Relaxed structures: Im-3m Cs(110) on Cmcm YGe3(010)

4 cells of Cs(110) on 7 of YGe3(010), with [1-11] along [101]; the film is strained by +4.6% and −3.2% in the plane and −1.3% along its normal. The learned potential PET-MAD placed the film on the substrate, for up to three pairs of terminations. DFT then relaxed up to 6 Å on each side of the interface, with the rest of the substrate held and the rest of the film rigid, and the same atoms of each slab alone.

The interface (Cs12Ge84Y28), relaxed in r2SCAN+rVV10:
124
Lattice="3.8862 3.9983 0 -15.5449 11.9949 0 0 0 43.2" pbc="T T F"
Y -4.86 4.001 6.503
Y -0.974 4.001 6.503
Y 2.913 4.001 6.503
Y -8.746 8 6.503
Y -4.86 8 6.503
Y -12.632 11.998 6.503
Y -8.746 11.998 6.503
Ge 0.97 2 7.02
Ge -6.802 5.998 7.02
Ge -2.916 5.998 7.02
Ge 0.97 5.998 7.02
Ge -10.689 9.996 7.02
Ge -6.802 9.996 7.02
Ge -10.689 13.995 7.02
Ge -0.97 1.999 8.736
Ge -4.857 5.997 8.736
Ge -0.97 5.998 8.736
Ge -12.629 9.996 8.736
Ge -8.743 9.996 8.736
Ge -4.857 9.996 8.736
Ge -12.629 13.994 8.736
Y -2.914 3.997 9.721
Y 0.972 3.997 9.721
Y -6.8 7.995 9.721
Y -2.914 7.995 9.721
Y -14.572 11.993 9.721
Y -10.686 11.993 9.721
Y -6.8 11.993 9.721
Ge 0.972 1.999 11.938
Ge -6.801 5.997 11.938
Ge -2.915 5.997 11.938
Ge 0.972 5.997 11.938
Ge -10.687 9.996 11.938
Ge -6.801 9.996 11.938
Ge -10.687 13.994 11.938
Ge -4.858 3.998 11.984
Ge -0.972 3.998 11.984
Ge 2.915 3.998 11.984
Ge -8.744 7.997 11.984
Ge -4.858 7.997 11.984
Ge -12.63 11.995 11.984
Ge -8.744 11.995 11.984
Ge 0.972 1.999 14.407
Ge -6.801 5.997 14.407
Ge -2.915 5.997 14.407
Ge 0.972 5.997 14.407
Ge -10.687 9.996 14.407
Ge -6.801 9.996 14.407
Ge -10.687 13.994 14.407
Ge -4.858 3.998 14.452
Ge -0.972 3.998 14.452
Ge 2.915 3.998 14.452
Ge -8.744 7.997 14.452
Ge -4.858 7.997 14.452
Ge -12.63 11.995 14.452
Ge -8.744 11.995 14.452
Y -0.972 1.999 16.695
Y -4.858 5.997 16.695
Y -0.972 5.997 16.695
Y -12.63 9.996 16.695
Y -8.744 9.996 16.695
Y -4.858 9.996 16.695
Y -12.63 13.994 16.695
Ge -2.915 3.998 17.658
Ge 0.972 3.998 17.658
Ge -6.801 7.997 17.658
Ge -2.915 7.997 17.658
Ge -14.573 11.995 17.658
Ge -10.687 11.995 17.658
Ge -6.801 11.995 17.658
Ge -4.858 3.998 19.255
Ge -0.972 3.998 19.255
Ge 2.915 3.998 19.255
Ge -8.744 7.997 19.255
Ge -4.858 7.997 19.255
Ge -12.63 11.995 19.255
Ge -8.744 11.995 19.255
Y 0.972 1.999 20.218
Y -6.801 5.997 20.218
Y -2.915 5.997 20.218
Y 0.972 5.997 20.218
Y -10.687 9.996 20.218
Y -6.801 9.996 20.218
Y -10.687 13.994 20.218
Ge -6.774 7.996 22.375
Ge -14.64 12.017 22.433
Ge -10.718 11.996 22.401
Ge -0.977 1.983 22.511
Ge -2.935 4.006 22.462
Ge 0.995 3.998 22.507
Ge -0.973 6.019 22.463
Ge -2.877 7.989 22.508
Ge -12.622 9.903 22.531
Ge -4.855 9.999 22.45
Ge -4.856 6.025 22.63
Ge -8.732 9.957 22.564
Ge -6.809 11.99 22.567
Ge -12.628 13.941 22.6
Ge -6.847 7.991 24.825
Ge -2.925 4.037 24.946
Ge -0.914 5.889 24.912
Ge -4.817 10.027 24.9
Ge -14.503 11.954 24.892
Ge -10.633 11.973 24.855
Ge -0.993 2.089 24.983
Ge 0.991 3.991 25.007
Ge -2.982 8.071 25.008
Ge -12.683 10.023 25.004
Ge -8.72 10 25.056
Ge -6.738 11.942 25.104
Ge -12.619 13.989 25.113
Ge -4.851 5.993 25.154
Cs -1.006 7.4 27.948
Cs -5.879 8.798 27.937
Cs 3.363 4.336 27.952
Cs -10.79 10.578 27.956
Cs -1.765 3.613 32.444
Cs -6.622 5.612 32.444
Cs -7.594 11.609 32.444
Cs -12.452 13.608 32.444
Cs 2.609 4.611 36.735
Cs -2.249 6.61 36.735
Cs -7.107 8.609 36.735
Cs -11.965 10.608 36.735

The strained slab of Im-3m Cs(110) alone (Cs12), relaxed in r2SCAN+rVV10:
12
Lattice="3.8862 3.9983 0 -15.5449 11.9949 0 0 0 21.6" pbc="T T F"
Cs -0.219 3.177 6.505
Cs -5.077 5.176 6.505
Cs -6.048 11.174 6.505
Cs -10.906 13.173 6.505
Cs -0.705 6.176 10.803
Cs -5.563 8.175 10.803
Cs -10.421 10.174 10.803
Cs -15.278 12.174 10.803
Cs -0.218 3.176 15.095
Cs -5.076 5.175 15.095
Cs -6.047 11.173 15.095
Cs -10.905 13.172 15.095

The interface (Cs12Ge84Y28), relaxed in r2SCAN+rVV10:
124
Lattice="3.8862 3.9983 0 -15.5449 11.9949 0 0 0 44.8" pbc="T T F"
Ge 0.972 1.987 7.072
Ge -4.83 4.003 7.092
Ge -0.944 4.003 7.092
Ge 2.942 4.003 7.092
Ge -6.801 5.985 7.072
Ge -2.914 5.985 7.072
Ge 0.972 5.985 7.072
Ge -8.717 8.002 7.092
Ge -4.83 8.002 7.092
Ge -10.687 9.983 7.072
Ge -6.801 9.983 7.072
Ge -12.603 12 7.092
Ge -8.717 12 7.092
Ge -10.687 13.982 7.072
Y -0.973 1.996 9.539
Y -4.859 5.995 9.539
Y -0.973 5.995 9.539
Y -12.631 9.993 9.539
Y -8.745 9.993 9.539
Y -4.859 9.993 9.539
Y -12.631 13.991 9.539
Ge -2.915 3.995 10.413
Ge 0.971 3.995 10.413
Ge -6.801 7.993 10.413
Ge -2.915 7.993 10.413
Ge -14.574 11.991 10.413
Ge -10.688 11.991 10.413
Ge -6.801 11.991 10.413
Ge -4.858 3.998 12.024
Ge -0.972 3.998 12.024
Ge 2.915 3.998 12.024
Ge -8.744 7.997 12.024
Ge -4.858 7.997 12.024
Ge -12.63 11.995 12.024
Ge -8.744 11.995 12.024
Y 0.972 1.999 12.987
Y -6.801 5.997 12.987
Y -2.915 5.997 12.987
Y 0.972 5.997 12.987
Y -10.687 9.996 12.987
Y -6.801 9.996 12.987
Y -10.687 13.994 12.987
Ge -2.915 3.998 15.23
Ge 0.972 3.998 15.23
Ge -6.801 7.997 15.23
Ge -2.915 7.997 15.23
Ge -14.573 11.995 15.23
Ge -10.687 11.995 15.23
Ge -6.801 11.995 15.23
Ge -0.972 1.999 15.275
Ge -4.858 5.997 15.275
Ge -0.972 5.997 15.275
Ge -12.63 9.996 15.275
Ge -8.744 9.996 15.275
Ge -4.858 9.996 15.275
Ge -12.63 13.994 15.275
Ge -0.972 1.999 17.744
Ge -2.915 3.998 17.698
Ge 0.972 3.998 17.698
Ge -4.858 5.997 17.744
Ge -0.972 5.997 17.744
Ge -6.801 7.997 17.698
Ge -2.915 7.997 17.698
Ge -12.63 9.996 17.744
Ge -8.744 9.996 17.744
Ge -4.858 9.996 17.744
Ge -14.573 11.995 17.698
Ge -10.687 11.995 17.698
Ge -6.801 11.995 17.698
Ge -12.63 13.994 17.744
Y -4.858 3.998 19.986
Y -0.972 3.998 19.986
Y 2.915 3.998 19.986
Y -8.744 7.997 19.986
Y -4.858 7.997 19.986
Y -12.63 11.995 19.986
Y -8.744 11.995 19.986
Ge 0.972 1.999 20.949
Ge -6.801 5.997 20.949
Ge -2.915 5.997 20.949
Ge 0.972 5.997 20.949
Ge -10.687 9.996 20.949
Ge -6.801 9.996 20.949
Ge -10.687 13.994 20.949
Ge -8.759 10.002 22.431
Ge -0.947 2.02 22.466
Ge -4.871 5.948 22.543
Ge -12.604 14.053 22.504
Ge -0.983 5.951 22.583
Ge -12.624 10.021 22.572
Ge -4.867 10.014 22.578
Y -2.978 7.976 23.332
Y -6.85 11.959 23.417
Y -2.963 3.96 23.537
Y -6.76 7.949 23.521
Y 1.058 4.102 23.608
Y -10.636 11.997 23.613
Y -14.455 12.067 23.577
Ge -8.861 9.564 24.939
Ge -0.622 2.207 24.961
Ge -12.207 14.139 25.047
Ge -2.899 6.059 25.551
Ge -6.511 10.082 25.696
Ge -5.1 3.946 25.819
Ge -6.748 5.742 25.761
Ge -12.702 11.947 26.03
Ge -4.836 7.967 26.14
Ge -8.337 11.864 26.086
Ge 0.849 5.959 26.201
Ge -1.198 4.318 26.261
Ge 2.882 4.196 26.36
Ge -10.666 10.608 26.532
Cs -8.517 7.96 28.085
Cs 0.783 2.442 28.438
Cs -10.24 13.772 28.351
Cs -3.82 5.275 28.79
Cs -0.591 6.195 33.053
Cs -5.448 8.195 33.053
Cs -10.306 10.194 33.053
Cs -15.164 12.193 33.053
Cs -0.104 3.195 37.345
Cs -4.961 5.194 37.345
Cs -5.933 11.192 37.345
Cs -10.791 13.191 37.345

The interface (Cs12Ge84Y28), relaxed in r2SCAN+rVV10:
124
Lattice="3.8862 3.9983 0 -15.5449 11.9949 0 0 0 44.8" pbc="T T F"
Ge 0.968 1.999 6.851
Ge -4.857 3.998 6.881
Ge -0.97 3.998 6.881
Ge 2.916 3.998 6.881
Ge -6.805 5.997 6.851
Ge -2.919 5.997 6.851
Ge 0.968 5.997 6.851
Ge -8.743 7.997 6.881
Ge -4.857 7.996 6.881
Ge -10.691 9.995 6.851
Ge -6.805 9.995 6.851
Ge -12.629 11.995 6.881
Ge -8.743 11.995 6.881
Ge -10.691 13.993 6.851
Ge 0.975 2.006 9.337
Ge -6.797 6.005 9.337
Ge -2.911 6.005 9.337
Ge 0.975 6.005 9.337
Ge -10.683 10.003 9.337
Ge -6.797 10.003 9.337
Ge -10.683 14.001 9.337
Ge -4.867 3.996 9.384
Ge -0.981 3.996 9.384
Ge 2.905 3.996 9.384
Ge -8.754 7.995 9.384
Ge -4.867 7.995 9.384
Ge -12.64 11.993 9.384
Ge -8.754 11.993 9.384
Y -0.972 1.999 11.646
Y -4.858 5.997 11.646
Y -0.972 5.997 11.646
Y -12.63 9.996 11.646
Y -8.744 9.996 11.646
Y -4.858 9.996 11.646
Y -12.63 13.994 11.646
Ge -2.915 3.998 12.61
Ge 0.972 3.998 12.61
Ge -6.801 7.997 12.61
Ge -2.915 7.997 12.61
Ge -14.573 11.995 12.61
Ge -10.687 11.995 12.61
Ge -6.801 11.995 12.61
Ge -4.858 3.998 14.206
Ge -0.972 3.998 14.206
Ge 2.915 3.998 14.206
Ge -8.744 7.997 14.206
Ge -4.858 7.997 14.206
Ge -12.63 11.995 14.206
Ge -8.744 11.995 14.206
Y 0.972 1.999 15.17
Y -6.801 5.997 15.17
Y -2.915 5.997 15.17
Y 0.972 5.997 15.17
Y -10.687 9.996 15.17
Y -6.801 9.996 15.17
Y -10.687 13.994 15.17
Ge -2.915 3.998 17.412
Ge 0.972 3.998 17.412
Ge -6.801 7.997 17.412
Ge -2.915 7.997 17.412
Ge -14.573 11.995 17.412
Ge -10.687 11.995 17.412
Ge -6.801 11.995 17.412
Ge -0.972 1.999 17.458
Ge -4.858 5.997 17.458
Ge -0.972 5.997 17.458
Ge -12.63 9.996 17.458
Ge -8.744 9.996 17.458
Ge -4.858 9.996 17.458
Ge -12.63 13.994 17.458
Ge -0.972 1.999 19.926
Ge -2.915 3.998 19.881
Ge 0.972 3.998 19.881
Ge -4.858 5.997 19.926
Ge -0.972 5.997 19.926
Ge -6.801 7.997 19.881
Ge -2.915 7.997 19.881
Ge -12.63 9.996 19.926
Ge -8.744 9.996 19.926
Ge -4.858 9.996 19.926
Ge -14.573 11.995 19.881
Ge -10.687 11.995 19.881
Ge -6.801 11.995 19.881
Ge -12.63 13.994 19.926
Y -4.862 3.994 22.152
Y -0.967 3.996 22.156
Y 2.916 3.999 22.165
Y -8.74 8 22.154
Y -4.863 7.995 22.153
Y -12.633 12 22.159
Y -8.742 12.001 22.154
Ge -6.806 5.993 23.114
Ge -2.925 5.992 23.117
Ge 0.979 5.994 23.13
Ge -10.678 10.002 23.125
Ge -6.798 10 23.121
Ge -10.691 14 23.134
Ge 0.972 2.002 23.164
Ge -0.977 2.004 24.844
Ge -4.883 5.986 24.807
Ge -0.975 5.989 24.78
Ge -12.63 10.001 24.789
Ge -8.725 10.007 24.823
Ge -4.853 9.996 24.787
Ge -12.621 13.999 24.843
Y -2.933 4.005 25.423
Y -6.798 7.998 25.449
Y -2.933 7.974 25.44
Y -10.676 11.989 25.435
Y -6.783 12.012 25.434
Y 0.971 4.006 25.478
Y -14.569 11.998 25.48
Cs -8.298 10.384 29.204
Cs -12.165 13.57 29.22
Cs -1.467 2.808 29.272
Cs -5.641 5.713 29.307
Cs -0.288 0.235 33.655
Cs -1.259 6.233 33.655
Cs -6.117 8.232 33.655
Cs -10.975 10.231 33.655
Cs -0.772 3.233 37.947
Cs -5.63 5.232 37.947
Cs -6.602 11.229 37.947
Cs -11.459 13.229 37.947
